Relaxed structures: amorphous Zr46Ti20N19Mg15

A learned potential made each cell by melting and quenching, and DFT then relaxed it at 0 K.

A cell of the glass, with its volume free (Mg15N18Ti20Zr45), relaxed in r2SCAN:
98
Lattice="12.2128 0 0 0 12.2128 0 0 0 12.2128" pbc="T T T"
Ti 7.457 6.674 0.145
Zr 9.656 10.761 0.117
Zr 4.914 5.464 0.542
N 7.892 10.944 1.331
N 6.903 5.142 1.481
Zr 0.733 6.324 1.534
Ti 2.051 9.477 1.49
Zr 5.037 8.681 1.639
Zr 2.95 0.314 1.83
N 1.409 1.908 1.832
Zr 11.839 3.363 1.756
Zr 12.09 0.275 1.939
Zr 8.973 1.498 2.033
Zr 2.765 3.696 1.98
Zr 8.207 8.626 2.008
Mg 11.41 9.359 2.047
Zr 8.891 4.843 2.189
Zr 6.184 3.269 2.478
N 1.607 11.055 2.605
Zr 6.188 11.381 2.55
N 4.517 4.936 2.7
N 10.875 1.907 2.914
N 11.108 4.901 3.097
Zr 3.312 6.848 3.13
Ti 8.957 11.062 3.173
N 8.223 3.107 3.511
Zr 6.32 6.345 3.534
Zr 10.343 6.828 3.618
Zr 3.319 10.148 3.953
Mg 1.656 1.884 4.057
Mg 0.841 8.023 4.113
Ti 10.141 3.345 4.224
Zr 0.808 4.824 4.287
Mg 4.505 1.332 4.354
Ti 0.753 11.154 4.404
Ti 4.29 4.291 4.528
N 7.317 11.218 4.516
Zr 7.603 1.131 4.586
Ti 7.222 9.175 4.622
Zr 10.913 0.75 4.665
Mg 10.557 9.482 4.889
N 2.783 8.202 4.952
Zr 7.363 3.947 5.452
Ti 4.671 8.286 5.647
N 6.55 7.558 5.743
Mg 5.577 11.12 5.935
Zr 8.524 6.682 6.133
Zr 2.523 6.344 6.153
Zr 8.506 10.999 6.435
Mg 11.744 6.58 6.472
Ti 1.671 9.314 6.458
Zr 2.68 12.041 6.519
Zr 0.583 2.249 6.722
Zr 5.548 5.891 6.944
Mg 9.449 1.569 7.026
Zr 11.74 11.414 6.988
Zr 3.356 3.537 7.121
Mg 5.857 1.781 7.227
Mg 10.243 4.236 7.312
Ti 10.199 8.889 7.603
Zr 6.955 8.669 7.771
N 1.187 0.403 7.99
N 0.05 9.619 7.971
N 8.808 7.54 8.249
Zr 3.759 9.267 8.618
Ti 0.792 7.941 8.701
Zr 0.838 4.24 8.875
Zr 3.171 6.145 9.033
Ti 1.495 10.816 9.033
Zr 11.645 0.985 9.217
Zr 2.641 1.587 9.236
N 3.096 3.851 9.23
Zr 7.891 5.748 9.199
Ti 10.558 6.805 9.213
Mg 5.581 11.787 9.231
Mg 8.112 2.431 9.369
Zr 8.807 11.486 9.492
Zr 5.313 4.071 9.691
Ti 11.206 9.802 9.857
Ti 8.646 8.624 10.129
Zr 5.559 7.323 10.25
N 11.847 7.791 10.409
N 10.713 11.707 10.61
N 6.51 5.416 10.982
Ti 0.69 6.138 10.986
Mg 10.476 4.461 11.109
Ti 2.685 4.147 11.164
Ti 1.043 8.964 11.315
Zr 3.561 10.737 11.519
Ti 0.399 11.519 11.474
Zr 10.283 1.445 11.624
Zr 1.115 1.99 11.801
Ti 3.13 7.651 11.814
Zr 6.689 9.893 11.752
Mg 7.114 0.645 11.861
Mg 4.603 2.088 12.039
Zr 7.559 3.742 11.966
Zr 10.433 7.481 12.09

A cell of the glass, with its volume free (Mg15N20Ti20Zr47), relaxed in r2SCAN:
102
Lattice="12.2859 0 0 0 12.2859 0 0 0 12.2859" pbc="T T T"
N 3.802 6.335 0.205
Ti 10.741 10.064 0.225
Zr 2.753 10.463 0.31
Zr 0.188 3.104 0.389
Zr 2.8 4.358 0.721
Zr 10.383 1.413 0.809
N 8.982 9.272 0.944
Ti 9.854 7.456 1
Zr 8.204 11.307 1.004
Zr 2.757 1.134 1.104
Mg 7.986 3.428 1.082
Mg 0.057 5.936 1.102
N 4.429 2.789 1.242
Zr 0.343 8.899 1.251
Zr 5.368 5.255 1.389
Zr 7.077 8.321 1.445
Zr 5.765 1.058 1.8
Zr 3.168 7.299 2.257
Zr 4.689 10.125 2.337
Mg 10.414 4.199 2.617
Zr 11.942 11.787 2.64
N 3.69 5.031 2.765
Mg 9.932 9.493 2.928
Mg 8.06 5.984 3.049
Ti 3.828 2.909 3.138
Zr 9.061 1.031 3.171
Zr 0.483 2.361 3.254
Ti 1.834 5.018 3.446
Zr 1.705 9.899 3.832
Ti 3.224 0.24 3.933
Mg 12.029 7.305 3.884
N 3.635 8.758 3.915
Mg 7.274 10.07 3.916
Mg 7.024 3.269 4.029
Mg 5.677 7.589 4.103
Ti 6.372 0.388 4.552
Ti 4.3 5.016 4.812
N 8.093 1.521 5.007
N 0.111 2.512 5.415
Ti 2.254 3.01 5.439
N 2.363 11.237 5.371
Zr 0.265 0.171 5.493
Zr 10.186 2.412 5.511
Mg 12.059 4.765 5.5
Zr 2.486 7.479 5.48
N 0.67 8.623 5.468
Ti 11.236 9.618 5.457
Zr 4.451 10.117 5.527
N 6.659 10.969 5.672
Mg 4.899 2.313 5.818
Zr 9.396 7.496 5.752
Zr 8.838 11.76 5.928
N 9.22 9.596 6.195
Zr 7.49 5.585 6.345
N 3.797 3.948 6.537
Ti 7.503 2.118 6.821
Zr 2.89 0.396 6.891
Mg 5.068 7.386 6.909
Ti 7.303 9.466 6.986
N 3.432 8.758 7.053
Zr 1.511 9.971 7.055
Ti 5.797 12.084 7.173
Ti 2.289 5.108 7.344
Zr 0.513 2.654 7.584
Ti 5.301 4.613 7.612
Zr 11.99 7.154 7.561
Zr 10.067 4.297 7.989
Zr 9.625 1.176 8.319
Ti 3.493 2.776 8.316
Zr 10.182 9.743 8.267
Ti 0.307 0.011 8.564
N 1.977 1.276 8.695
Zr 2.544 7.588 8.735
Zr 4.691 9.849 8.692
Ti 9.065 6.716 8.886
N 2.129 4.023 9.016
Ti 7.543 11.509 9.123
Ti 5.879 1.559 9.151
N 10.869 5.909 9.349
Mg 6.313 7.266 9.316
N 5.482 11.831 9.301
N 5.157 3.591 9.353
Zr 7.303 4.211 9.708
Zr 0.538 5.089 9.886
Zr 3.212 12.178 9.88
Zr 0.61 9.944 10.151
Mg 11.201 2.183 10.303
Zr 3.913 5.249 10.323
N 10.579 9.715 10.474
Zr 1.9 2.467 10.582
Ti 9.996 11.651 10.566
Zr 11.132 7.652 10.703
Zr 8.346 9.199 10.917
Zr 8.037 1.458 11.133
N 7.922 11.446 11.107
Zr 10.04 4.724 11.233
Zr 5.009 2.699 11.47
Zr 5.745 11.444 11.484
Mg 1.99 7.224 11.674
Zr 4.804 8.15 11.85
Zr 7.727 6.18 11.9
Zr 0.464 12.23 11.96

A cell of the glass, with its volume free (Mg15N18Ti20Zr45), relaxed in r2SCAN:
98
Lattice="12.21 0 0 0 12.21 0 0 0 12.21" pbc="T T T"
Zr 11.451 4.523 0.173
Zr 7.873 4.639 0.205
Zr 5.476 2.443 0.275
Zr 4.648 11.779 0.356
Ti 1.641 11.252 0.566
Zr 0.383 1.788 0.669
Mg 2.602 4.097 1.028
Ti 10.257 6.787 0.96
Zr 3.094 8.51 1.53
Mg 7.644 0.686 1.579
N 9.609 4.932 1.566
Zr 9.104 9.074 1.673
Zr 9.833 2.729 1.912
Mg 6.004 7.031 2.024
Zr 10.562 11.915 1.984
Mg 0.755 6.46 2.229
Zr 3.233 1.56 2.362
Mg 6.163 10.076 2.422
Zr 0.194 9.433 2.472
N 11.678 1.574 2.628
Ti 5.879 3.877 2.627
Ti 8.121 5.435 2.937
N 9.049 1.008 3.163
N 10.288 9.989 3.233
Zr 3.133 10.817 3.241
Mg 3.427 5.8 3.28
Zr 0.703 3.318 3.374
Ti 0.933 0.415 3.623
Mg 5.728 0.607 3.692
Zr 10.537 5.04 3.658
N 1.175 10.661 4.227
Zr 8.631 11.26 4.193
N 2.157 2.027 4.305
Zr 8.03 2.671 4.394
Mg 4.341 8.344 4.409
Ti 10.715 1.329 4.51
Zr 10.416 8.081 4.508
Mg 7.299 8.335 4.524
Ti 11.427 10.871 4.656
Mg 3.654 3.439 4.876
Zr 1.306 8.663 5.092
Ti 3.438 0.671 5.293
Zr 0.253 5.88 5.439
Zr 5.722 5.399 5.502
Mg 8.535 6.027 5.69
N 10.127 11.869 5.75
N 11.765 7.805 6.307
Ti 1.498 11.312 6.289
Zr 1.373 2.307 6.4
Zr 2.886 6.133 6.404
Ti 8.558 0.582 6.469
Zr 5.87 11.022 6.507
Zr 5.84 1.923 6.609
N 8.093 2.523 6.611
Zr 10.327 3.388 6.579
N 3.609 2.155 6.725
Mg 5.44 7.961 6.898
Zr 10.929 9.741 7.032
Ti 7.51 4.162 7.397
Zr 11.287 0.515 7.497
Ti 3.303 9.722 7.524
N 4.712 6.085 7.57
Zr 10.403 6.659 7.685
Zr 8.205 8.532 7.66
Ti 3.532 0.447 7.932
Zr 4.046 3.929 8.017
Mg 0.573 4.793 8.089
Zr 0.949 7.898 8.122
N 4.705 10.976 8.385
Ti 8.658 2.013 8.616
Zr 6.435 6.047 8.936
Zr 8.714 11.41 8.857
N 10.91 11.067 8.954
Zr 3.754 7.256 9.24
Ti 6.165 9.635 9.239
N 2.406 9.147 9.269
Zr 0.888 10.802 9.391
Zr 5.918 0.362 9.566
Zr 9.249 4.59 9.674
Zr 11.63 2.656 9.828
Ti 10.301 9.249 9.806
N 8.198 9.375 9.76
Zr 6.267 3.362 10.041
Ti 3.735 10.437 10.147
Zr 2.039 4.918 10.494
Ti 11.446 6.645 10.487
Zr 2.723 1.475 10.729
Zr 8.199 7.55 10.99
N 5.614 10.694 10.982
Zr 10.795 12.021 11.036
Mg 1.724 8.18 11.137
N 2.71 11.683 11.241
Ti 8.793 1.907 11.309
N 10.271 8.025 11.542
Zr 7.75 10.792 11.534
Zr 4.808 5.681 11.785
Mg 5.408 8.722 11.87
Ti 11.563 9.439 12.118

A cell of the glass, with its volume free (Mg15N20Ti20Zr47), relaxed in r2SCAN:
102
Lattice="12.2888 0 0 0 12.2888 0 0 0 12.2888" pbc="T T T"
Mg 1.504 11.154 0.167
N 3.094 2.264 0.319
N 7.153 8.877 0.499
Ti 8.159 0.406 0.625
Zr 11.292 3.162 0.616
Ti 6.388 10.675 0.833
Zr 6.148 5.058 0.909
Ti 8.166 3.086 1.027
Zr 2.16 7.672 1.164
Zr 11.672 9.346 1.175
Zr 2.822 4.219 1.351
Ti 11.785 6.058 1.386
Zr 8.497 7.389 1.385
Zr 5.222 2.055 1.528
N 4.036 6.319 1.468
Ti 2.191 1.336 1.871
Zr 5.448 8.146 1.865
Ti 3.652 10.925 2.123
N 7.523 1.527 2.198
Zr 9.359 10.716 2.468
Ti 12.055 12.264 2.506
N 5.483 10.295 2.665
Zr 9.681 4.853 2.943
Ti 9.619 1.409 2.962
Ti 12.148 2.875 3.095
Zr 6.733 12.085 3.327
Zr 10.495 7.896 3.419
N 1.047 1.248 3.587
Zr 3.51 6.491 3.562
Zr 1.648 8.92 3.729
Zr 7.338 3.041 3.758
N 10.504 12.05 3.819
Mg 4.106 0.881 3.991
Zr 7.167 6.406 3.961
N 5.364 7.537 4.008
Mg 0.164 5.565 4.164
Mg 4.734 3.98 4.255
Ti 1.785 11.759 4.368
Ti 11.477 10.412 4.534
Zr 4.694 9.489 4.584
Zr 2.082 2.875 4.835
N 8.481 4.728 4.805
Mg 8.131 9.204 4.923
Zr 11.831 0.968 5.271
N 3.04 7.887 5.26
Zr 9.679 2.964 5.554
Zr 9.007 12.246 5.558
Zr 6.02 1.523 5.951
Ti 4.85 6.782 6.037
Mg 12.043 8.136 5.979
Zr 9.856 6.102 6.105
Zr 2.113 5.922 6.245
N 12.09 6.061 6.366
Zr 7.123 4.646 6.475
Mg 3.742 11.729 6.691
N 2.143 3.735 6.893
Zr 12.162 3.956 6.914
Zr 2.565 8.857 7.144
Zr 0.372 11.038 7.205
Zr 6.833 11.1 7.169
Zr 9.798 9.83 7.324
Zr 4.323 3.827 7.524
Zr 6.935 7.559 7.55
N 5.56 5.672 7.727
Zr 1.972 1.687 7.823
N 8.31 5.908 7.765
Mg 7.848 1.878 8.152
Mg 9.447 4.289 8.416
Zr 0.19 6.798 8.419
Zr 11.241 1.285 8.53
N 1.128 9.704 8.744
Zr 3.879 6.622 8.789
Ti 4.755 1.217 8.939
Ti 1.854 4.428 8.932
Zr 4.841 9.494 8.887
N 0.465 2.84 8.975
Mg 9.35 7.197 9.13
Ti 7.663 9.587 9.308
N 5.407 3.084 9.412
Zr 2.415 11.455 9.529
Ti 8.995 11.881 9.459
Zr 6.582 4.878 9.609
Mg 11.623 10.232 9.916
N 3.061 1.29 9.966
Ti 11.617 4.173 10.071
Zr 1.893 8.508 10.335
Mg 6.299 11.643 10.431
Zr 9.381 2.319 10.796
Ti 3.819 3.227 10.819
Zr 1.276 1.987 11.025
Zr 6.516 2.209 11.096
Ti 6.569 7.934 11.13
Mg 11.345 7.437 11.232
Zr 1.333 5.531 11.427
N 7.608 4.037 11.504
Zr 4.163 6.381 11.613
Zr 9.291 5.323 11.718
Zr 8.975 9.681 11.663
Ti 3.976 0.507 11.795
Mg 4.074 9.754 11.759
N 11.494 5.265 11.904
Mg 11.007 12.251 12.043

A cell of the glass, with its volume free (Mg15N18Ti20Zr45), relaxed in r2SCAN:
98
Lattice="12.1828 0 0 0 12.1828 0 0 0 12.1828" pbc="T T T"
Zr 7.344 11.476 0.19
Ti 0.746 6.814 0.427
N 3.783 9.807 0.506
Zr 10.554 1.612 0.908
Mg 7.235 8.329 0.918
Zr 9.121 4.52 1.466
Zr 9.899 10.637 1.527
Ti 1.642 1.736 1.634
Mg 0.029 4.29 1.6
N 2.211 6.012 1.563
Mg 6.2 5.899 1.723
Zr 3.543 7.915 1.686
Mg 0.334 9.256 1.687
Zr 4.55 1.407 1.918
N 8.644 2.521 1.963
Zr 10.142 7.293 2.008
Zr 5.289 10.525 1.983
Ti 2.498 11.017 1.965
Zr 7.894 0.527 2.645
Zr 3.47 4.444 2.675
N 10.158 0.354 2.786
Ti 12.12 11.996 2.833
N 3.517 9.631 3.061
N 2.8 2.341 3.185
Zr 6.767 3.26 3.222
Zr 1.26 6.479 3.503
Zr 7.695 9.242 3.534
Zr 10.023 2.432 3.879
Ti 8.18 5.569 4.008
Zr 10.689 8.89 4.196
Ti 1.852 9.463 4.21
Zr 0.974 3.37 4.379
Zr 1.935 0.596 4.493
Zr 10.845 5.465 4.536
Ti 4.758 9.345 4.539
Mg 5.326 12.166 4.494
N 4.804 4.343 4.59
Ti 9.868 11.649 4.634
Zr 5.539 6.468 4.709
Ti 4.053 2.508 4.765
N 6.59 8.756 5.314
Ti 7.669 1.45 5.495
N 11.046 3.422 5.55
N 0.76 5.44 5.481
Zr 2.921 5.109 5.797
N 7.226 5.553 5.864
Mg 7.512 10.742 6.027
Zr 8.315 7.542 6.072
Ti 6.074 3.813 6.171
Ti 3.092 8.071 6.249
N 1.376 9.375 6.198
Ti 0.022 10.843 6.182
Zr 0.199 7.438 6.325
Ti 11.672 1.607 6.405
Zr 8.975 3.986 6.545
N 1.135 0.292 6.62
Zr 2.905 11.034 6.582
Ti 9.523 0.243 7.344
Zr 2.307 2.192 7.301
Zr 0.002 4.339 7.27
Zr 5.558 8.959 7.263
Zr 5.273 0.798 7.391
Zr 6.433 5.968 7.923
N 3.442 9.209 7.883
Zr 10.065 9.636 7.882
N 6.967 3.859 8.076
Ti 7.526 1.99 8.227
N 0.259 2.348 8.307
Zr 1.207 9.131 8.405
Zr 10.01 6.493 8.552
Mg 2.825 4.933 8.727
Zr 0.746 0.061 8.905
Mg 7.222 11.152 8.915
Ti 7.61 8.224 9.017
Mg 5.123 3.432 9.094
Zr 10.453 2.283 9.247
Zr 3.672 10.929 9.25
Mg 3.727 7.645 9.341
N 7.763 6.333 9.676
Mg 0.631 6.426 9.723
Zr 8.067 4.272 9.922
Zr 0.814 3.145 10.448
Zr 10.117 11.788 10.461
Zr 5.755 0.87 10.578
Zr 3.039 1.755 10.676
N 2.156 11.813 10.661
Zr 8.654 9.612 10.928
Mg 5.949 6.419 10.962
Mg 11.4 8.849 10.963
Ti 10.801 4.624 11.144
Zr 5.375 9.462 11.169
Zr 9.058 6.78 11.389
Zr 2.114 9.478 11.402
Zr 2.976 5.497 11.782
Ti 0.675 12.122 12.032
Ti 3.673 11.756 12.063
Mg 7.896 2.23 12.158
Mg 5.38 3.65 12.176

A cell of the glass, with its volume free (Mg15N20Ti20Zr47), relaxed in r2SCAN:
102
Lattice="12.3 0 0 0 12.3 0 0 0 12.3" pbc="T T T"
Zr 11.075 0.071 0.104
Mg 5.541 3.189 0.161
Zr 9.836 3.056 0.293
N 1.782 5.754 0.386
Ti 1.675 0.469 0.589
Zr 7.329 0.722 0.648
Ti 5.499 6.314 0.802
N 5.665 11.804 0.761
Zr 5.706 9.569 0.929
Mg 8.814 10.239 0.89
Mg 2.713 10.018 0.97
N 11.532 4.171 1.222
Mg 12.178 9.8 1.177
Ti 2.891 7.155 1.389
Zr 3.068 4.131 1.466
Zr 7.757 4.51 1.499
Zr 7.899 7.621 1.826
N 12.265 12.226 1.821
Zr 4.224 0.74 1.907
Zr 12.296 2.246 2.111
Ti 0.574 5.5 2.113
N 4.108 5.992 2.406
N 6.734 6.005 2.632
Ti 10.373 4.807 2.748
Mg 10.721 7.8 2.714
Zr 10.36 11.53 2.968
N 4.4 2.684 3.112
Zr 6.455 11.367 3.092
Mg 9.443 2.123 3.151
Ti 5.277 4.61 3.278
Zr 6.55 2.179 3.359
Ti 1.235 8.281 3.488
Zr 1.266 11.953 3.471
Zr 5.458 7.504 3.629
Ti 2.495 2.799 3.679
Mg 3.623 9.843 3.65
Zr 2.703 5.966 4.135
N 0.767 1.621 4.224
Zr 7.898 5.361 4.42
Mg 8.458 9.367 4.358
N 8.115 2.579 4.829
Ti 0.034 3.384 4.776
Zr 11.825 6.066 5.037
Zr 11.345 9.655 5.132
Zr 8.162 0.252 5.179
N 9.786 11.167 5.186
Mg 4.018 12.044 5.3
Ti 4.472 2.512 5.386
Zr 11.388 0.516 5.512
Zr 9.819 3.572 5.8
Mg 6.153 10.205 5.893
Ti 1.939 1.538 5.959
Zr 4.943 5.284 6.096
Ti 6.842 3.023 6.321
Zr 1.141 7.74 6.4
Zr 3.965 8.175 6.375
Zr 1.331 10.868 6.411
N 11.946 4.396 6.519
Mg 6.993 7.497 6.532
Zr 9.879 7.458 6.552
Zr 1.941 4.581 6.683
N 3.815 1.245 6.94
N 0.603 0.613 7.145
Zr 9.284 10.489 7.353
Zr 5.687 0.375 7.8
Mg 8.986 1.479 7.763
Zr 12.04 2.541 7.768
Zr 8.175 4.755 8.056
Zr 4.431 3.099 8.356
Zr 11.685 5.543 8.401
Zr 12.035 9.029 8.453
N 3.509 5.045 8.629
Zr 3.03 9.892 8.557
N 1.124 10.85 8.618
Ti 11.714 11.966 8.635
Zr 2.332 0.625 8.678
Ti 2.53 6.818 8.74
N 4.222 8.058 8.705
Zr 5.989 9.408 8.817
Zr 5.461 6.255 8.931
Zr 8.886 7.417 9.187
Ti 1.792 3.852 9.325
N 12.057 3.641 9.689
Zr 6.966 2.372 9.976
Ti 10.054 3.486 9.963
Mg 9.495 0.675 10.235
Mg 7.546 11.062 10.503
Ti 0.305 1.644 10.627
Zr 10.4 9.815 10.659
Zr 1.194 10.867 10.753
N 2.245 0.522 10.923
Ti 7.357 5.143 10.968
Zr 4.063 8.308 10.965
N 5.858 9.705 10.97
Ti 3.098 2.296 11.104
Zr 3.478 5.318 11.107
N 5.596 6.457 11.072
Zr 4.512 11.681 11.083
Ti 7.08 7.997 11.241
Zr 0.984 7.399 11.374
Zr 0.345 4.347 11.722
Mg 10.018 6.313 11.997
